Relaxed structures: I4/mmm SrO2(001) on R-3m KYS2(0001)

9 cells of SrO2(001) on 8 of KYS2(0001), with [120] along [11-20]; the film is strained by +3.5% and −3.3% in the plane and +0.4% along its normal. The learned potential PET-MAD placed the film on the substrate, for up to three pairs of terminations. DFT then relaxed up to 6 Å on each side of the interface, with the rest of the substrate held and the rest of the film rigid, and the same atoms of each slab alone.

The interface (24 K, 108 O, 48 S, 54 Sr and 24 Y atoms), relaxed in r2SCAN+rVV10:
258
Lattice="4.0265 -6.9742 0 14.0929 3.4871 0 0 0 56" pbc="T T F"
K 6.013 -3.504 7.024
K 14.066 -3.504 7.024
K 4 -0.017 7.024
K 12.053 -0.017 7.024
S 8.044 -4.654 8.862
S 4.032 -4.645 8.899
S 12.085 -4.645 8.899
S 2.018 -1.158 8.899
S 6.031 -1.166 8.862
S 10.071 -1.158 8.899
S 14.084 -1.166 8.862
S 12.07 2.321 8.862
Y 8.068 -2.318 10.339
Y 16.121 -2.318 10.339
Y 6.055 1.169 10.339
Y 14.108 1.169 10.339
Y 6.018 -5.824 10.387
Y 4.005 -2.337 10.387
Y 12.058 -2.337 10.387
Y 10.045 1.151 10.387
S 6.055 -3.477 11.853
S 10.05 -3.495 11.854
S 14.108 -3.477 11.853
S 4.041 0.011 11.853
S 8.037 -0.008 11.854
S 12.094 0.01 11.853
S 16.09 -0.008 11.854
S 14.076 3.479 11.854
K 4.027 -4.65 13.984
K 8.053 -4.65 13.984
K 12.08 -4.649 13.984
K 2.013 -1.162 13.984
K 6.04 -1.162 13.984
K 10.066 -1.162 13.984
K 14.093 -1.162 13.984
K 12.08 2.325 13.984
S 6.04 -5.812 16.135
S 4.027 -2.325 16.135
S 8.053 -2.325 16.135
S 12.08 -2.325 16.135
S 16.106 -2.325 16.135
S 6.04 1.162 16.135
S 10.066 1.162 16.135
S 14.093 1.162 16.135
Y 2.013 -3.487 17.62
Y 6.04 -3.487 17.62
Y 10.066 -3.487 17.62
Y 14.093 -3.487 17.62
Y 0 0 17.62
Y 4.027 0 17.62
Y 8.053 0 17.62
Y 12.08 0 17.62
S 4.027 -4.65 19.105
S 8.053 -4.65 19.105
S 12.08 -4.649 19.105
S 2.013 -1.162 19.105
S 6.04 -1.162 19.105
S 10.066 -1.162 19.105
S 14.093 -1.162 19.105
S 12.08 2.325 19.105
K 6.04 -5.812 21.256
K 4.027 -2.325 21.256
K 8.053 -2.325 21.256
K 12.08 -2.325 21.256
K 16.106 -2.325 21.256
K 6.04 1.162 21.256
K 10.066 1.162 21.256
K 14.093 1.162 21.256
S 4.037 -6.959 23.408
S 2.023 -3.47 23.408
S 6.031 -3.483 23.411
S 10.078 -3.472 23.406
S 14.083 -3.483 23.415
S 4.015 0.003 23.412
S 8.063 0.017 23.406
S 12.071 0.004 23.41
Y 4.007 -4.649 24.913
Y 8.072 -4.628 24.883
Y 12.058 -4.649 24.914
Y 1.99 -1.163 24.915
Y 10.047 -1.162 24.911
Y 6.059 -1.14 24.881
Y 14.111 -1.139 24.886
Y 12.1 2.345 24.883
S 6.036 -5.794 26.392
S 4.026 -2.313 26.387
S 8.057 -2.31 26.375
S 12.073 -2.304 26.393
S 16.111 -2.31 26.375
S 6.041 1.176 26.373
S 10.065 1.169 26.387
S 14.092 1.175 26.38
K 14.105 -3.465 28.175
K 6.063 -3.446 28.212
K 4.03 0.023 28.19
K 12.086 0.036 28.234
O 7.101 -3.187 30.742
O 3.374 0.329 30.748
O 10.553 0.351 30.728
O 14.293 -3.176 30.76
O 17.889 -3.166 30.812
O 3.611 -3.132 30.763
O 10.749 -3.147 30.8
O 6.904 0.305 30.793
O 14.036 0.297 30.754
Sr 8.842 -1.43 31.401
Sr 1.666 -1.441 31.46
Sr 16.016 -1.421 31.463
Sr 5.471 -4.936 31.632
Sr 9.086 -4.909 31.563
Sr 8.598 2.039 31.561
Sr 12.212 2.062 31.631
Sr 5.268 -1.434 31.665
Sr 12.417 -1.447 31.666
O 7.184 -3.16 32.241
O 3.341 0.308 32.246
O 10.503 0.292 32.231
O 3.577 -3.193 32.266
O 10.745 -3.191 32.301
O 14.331 -3.166 32.255
O 17.897 -3.175 32.313
O 6.935 0.321 32.296
O 14.103 0.325 32.257
O 8.978 -4.852 34.107
O 5.423 -4.83 34.112
O 12.588 -4.839 34.107
O 1.617 -1.353 34.102
O 5.188 -1.361 34.114
O 8.768 -1.357 34.1
O 15.916 -1.36 34.103
O 12.351 -1.349 34.115
O 12.118 2.116 34.111
Sr 3.564 -3.167 34.84
Sr 10.728 -3.166 34.84
Sr 17.896 -3.167 34.842
Sr 6.944 0.319 34.843
Sr 10.502 0.317 34.846
Sr 14.104 0.322 34.844
Sr 7.169 -3.163 34.851
Sr 14.323 -3.166 34.857
Sr 3.352 0.318 34.855
O 5.537 -4.967 35.584
O 9.116 -4.967 35.584
O 1.734 -1.48 35.584
O 5.313 -1.48 35.584
O 8.892 -1.48 35.584
O 12.471 -1.48 35.584
O 16.05 -1.48 35.584
O 8.668 2.007 35.584
O 12.247 2.007 35.584
O 3.635 -3.224 37.417
O 7.214 -3.224 37.417
O 10.793 -3.224 37.417
O 14.372 -3.224 37.417
O 17.951 -3.224 37.417
O 3.411 0.264 37.417
O 6.99 0.264 37.417
O 10.569 0.264 37.417
O 14.149 0.264 37.417
Sr 5.536 -4.967 38.167
Sr 9.116 -4.967 38.167
Sr 1.733 -1.48 38.167
Sr 5.313 -1.48 38.167
Sr 8.892 -1.48 38.167
Sr 12.471 -1.48 38.167
Sr 16.05 -1.48 38.167
Sr 8.668 2.007 38.167
Sr 12.247 2.007 38.167
O 3.635 -3.223 38.917
O 7.214 -3.223 38.917
O 10.793 -3.223 38.917
O 14.373 -3.223 38.917
O 17.952 -3.223 38.917
O 3.411 0.264 38.917
O 6.991 0.264 38.917
O 10.57 0.264 38.917
O 14.149 0.264 38.917
O 5.536 -4.967 40.75
O 9.116 -4.967 40.75
O 1.734 -1.48 40.75
O 5.313 -1.48 40.75
O 8.892 -1.48 40.75
O 12.471 -1.48 40.75
O 16.05 -1.48 40.75
O 8.668 2.007 40.75
O 12.247 2.007 40.75
Sr 3.635 -3.224 41.5
Sr 7.214 -3.224 41.5
Sr 10.793 -3.224 41.5
Sr 14.372 -3.224 41.5
Sr 17.951 -3.224 41.5
Sr 3.411 0.264 41.5
Sr 6.99 0.264 41.5
Sr 10.569 0.264 41.5
Sr 14.149 0.264 41.5
O 5.537 -4.967 42.251
O 9.116 -4.967 42.251
O 1.734 -1.48 42.251
O 5.313 -1.48 42.251
O 8.892 -1.48 42.251
O 12.471 -1.48 42.251
O 16.05 -1.48 42.251
O 8.668 2.007 42.251
O 12.247 2.007 42.251
O 3.635 -3.224 44.084
O 7.214 -3.224 44.084
O 10.793 -3.224 44.084
O 14.372 -3.224 44.084
O 17.951 -3.224 44.084
O 3.411 0.264 44.084
O 6.99 0.264 44.084
O 10.569 0.264 44.084
O 14.149 0.264 44.084
Sr 5.527 -4.96 44.823
Sr 9.106 -4.96 44.823
Sr 1.724 -1.472 44.823
Sr 5.304 -1.472 44.823
Sr 8.883 -1.473 44.823
Sr 12.462 -1.472 44.823
Sr 16.041 -1.473 44.823
Sr 8.659 2.015 44.823
Sr 12.238 2.015 44.823
O 3.622 -3.21 45.575
O 7.201 -3.21 45.575
O 10.78 -3.21 45.575
O 14.359 -3.21 45.575
O 17.938 -3.21 45.575
O 3.398 0.277 45.575
O 6.977 0.278 45.575
O 10.556 0.277 45.575
O 14.135 0.277 45.575
O 5.53 -4.968 47.419
O 9.109 -4.969 47.419
O 1.727 -1.482 47.419
O 5.306 -1.482 47.419
O 8.886 -1.482 47.419
O 12.465 -1.482 47.419
O 16.044 -1.482 47.419
O 8.662 2.006 47.419
O 12.241 2.006 47.419
Sr 3.629 -3.225 48.13
Sr 7.208 -3.225 48.13
Sr 10.787 -3.225 48.13
Sr 14.366 -3.225 48.13
Sr 17.946 -3.225 48.13
Sr 3.405 0.262 48.13
Sr 6.984 0.262 48.13
Sr 10.564 0.262 48.13
Sr 14.143 0.262 48.13
O 5.531 -4.968 48.928
O 9.11 -4.968 48.928
O 1.728 -1.481 48.928
O 5.307 -1.481 48.928
O 8.886 -1.481 48.928
O 12.465 -1.481 48.928
O 16.044 -1.481 48.928
O 8.662 2.006 48.928
O 12.241 2.006 48.928

The strained slab of I4/mmm SrO2(001) alone (108 O and 54 Sr atoms), relaxed in r2SCAN+rVV10:
162
Lattice="4.0265 -6.9742 0 14.0929 3.4871 0 0 0 32" pbc="T T F"
O 3.558 -3.137 6.931
O 7.138 -3.138 6.931
O 10.719 -3.139 6.931
O 14.298 -3.139 6.931
O 17.876 -3.138 6.931
O 3.336 0.349 6.93
O 6.915 0.349 6.93
O 10.494 0.349 6.931
O 14.072 0.349 6.931
Sr 5.465 -4.886 7.731
Sr 9.044 -4.886 7.731
Sr 1.662 -1.399 7.731
Sr 5.241 -1.399 7.731
Sr 8.82 -1.399 7.731
Sr 12.399 -1.399 7.731
Sr 15.979 -1.399 7.732
Sr 8.597 2.088 7.731
Sr 12.176 2.088 7.731
O 3.558 -3.137 8.433
O 7.136 -3.136 8.433
O 10.713 -3.134 8.433
O 14.292 -3.134 8.434
O 17.873 -3.135 8.434
O 3.333 0.351 8.433
O 6.912 0.352 8.433
O 10.49 0.353 8.433
O 14.071 0.352 8.434
O 5.399 -4.817 10.271
O 8.979 -4.818 10.271
O 12.557 -4.816 10.271
O 1.597 -1.33 10.271
O 5.177 -1.331 10.271
O 8.754 -1.329 10.27
O 12.332 -1.328 10.271
O 15.912 -1.329 10.271
O 12.11 2.158 10.271
Sr 3.558 -3.133 11.005
Sr 7.138 -3.133 11.005
Sr 10.717 -3.133 11.005
Sr 14.296 -3.133 11.005
Sr 17.876 -3.133 11.005
Sr 3.335 0.354 11.005
Sr 6.914 0.354 11.005
Sr 10.493 0.355 11.005
Sr 14.072 0.354 11.005
O 5.508 -4.924 11.75
O 9.088 -4.924 11.75
O 1.706 -1.437 11.75
O 5.285 -1.437 11.75
O 8.864 -1.437 11.75
O 12.443 -1.437 11.75
O 16.022 -1.437 11.75
O 8.64 2.05 11.75
O 12.219 2.05 11.75
O 3.607 -3.181 13.583
O 7.186 -3.181 13.583
O 10.765 -3.18 13.583
O 14.344 -3.181 13.583
O 17.923 -3.181 13.583
O 3.383 0.307 13.583
O 6.962 0.307 13.583
O 10.541 0.307 13.583
O 14.121 0.307 13.583
Sr 5.508 -4.924 14.333
Sr 9.087 -4.924 14.333
Sr 1.705 -1.437 14.333
Sr 5.285 -1.437 14.333
Sr 8.864 -1.437 14.333
Sr 12.443 -1.437 14.333
Sr 16.022 -1.437 14.333
Sr 8.64 2.05 14.333
Sr 12.219 2.05 14.333
O 3.607 -3.18 15.083
O 7.186 -3.18 15.083
O 10.765 -3.18 15.083
O 14.344 -3.18 15.083
O 17.924 -3.18 15.083
O 3.383 0.307 15.083
O 6.962 0.307 15.083
O 10.542 0.307 15.083
O 14.121 0.307 15.083
O 5.508 -4.924 16.916
O 9.087 -4.924 16.916
O 1.705 -1.437 16.916
O 5.285 -1.437 16.916
O 8.864 -1.437 16.916
O 12.443 -1.437 16.916
O 16.022 -1.437 16.916
O 8.64 2.05 16.916
O 12.219 2.05 16.916
Sr 3.607 -3.181 17.666
Sr 7.186 -3.181 17.666
Sr 10.765 -3.18 17.666
Sr 14.344 -3.181 17.666
Sr 17.923 -3.181 17.666
Sr 3.383 0.307 17.666
Sr 6.962 0.307 17.666
Sr 10.541 0.307 17.666
Sr 14.121 0.307 17.666
O 5.508 -4.924 18.416
O 9.088 -4.924 18.416
O 1.706 -1.437 18.416
O 5.285 -1.437 18.416
O 8.864 -1.437 18.416
O 12.443 -1.437 18.416
O 16.022 -1.437 18.416
O 8.64 2.05 18.416
O 12.219 2.05 18.416
O 3.607 -3.181 20.249
O 7.186 -3.181 20.249
O 10.765 -3.18 20.249
O 14.344 -3.181 20.249
O 17.923 -3.181 20.249
O 3.383 0.307 20.249
O 6.962 0.307 20.249
O 10.541 0.307 20.249
O 14.121 0.307 20.249
Sr 5.499 -4.917 20.988
Sr 9.078 -4.917 20.988
Sr 1.696 -1.43 20.988
Sr 5.275 -1.43 20.988
Sr 8.855 -1.43 20.988
Sr 12.434 -1.429 20.988
Sr 16.013 -1.43 20.988
Sr 8.631 2.058 20.988
Sr 12.21 2.058 20.988
O 3.594 -3.167 21.741
O 7.173 -3.167 21.741
O 10.752 -3.167 21.741
O 14.331 -3.167 21.741
O 17.91 -3.167 21.741
O 3.37 0.321 21.741
O 6.949 0.32 21.741
O 10.528 0.32 21.741
O 14.107 0.321 21.741
O 5.502 -4.926 23.585
O 9.081 -4.926 23.585
O 1.699 -1.439 23.585
O 5.278 -1.439 23.585
O 8.857 -1.439 23.585
O 12.437 -1.439 23.585
O 16.016 -1.438 23.585
O 8.634 2.049 23.585
O 12.213 2.049 23.585
Sr 3.601 -3.182 24.296
Sr 7.18 -3.182 24.296
Sr 10.759 -3.182 24.296
Sr 14.338 -3.182 24.296
Sr 17.918 -3.182 24.296
Sr 3.377 0.305 24.296
Sr 6.956 0.305 24.296
Sr 10.536 0.305 24.296
Sr 14.115 0.305 24.296
O 5.503 -4.925 25.093
O 9.082 -4.925 25.093
O 1.7 -1.438 25.093
O 5.279 -1.438 25.093
O 8.858 -1.438 25.093
O 12.437 -1.438 25.093
O 16.016 -1.438 25.093
O 8.634 2.049 25.093
O 12.213 2.049 25.093
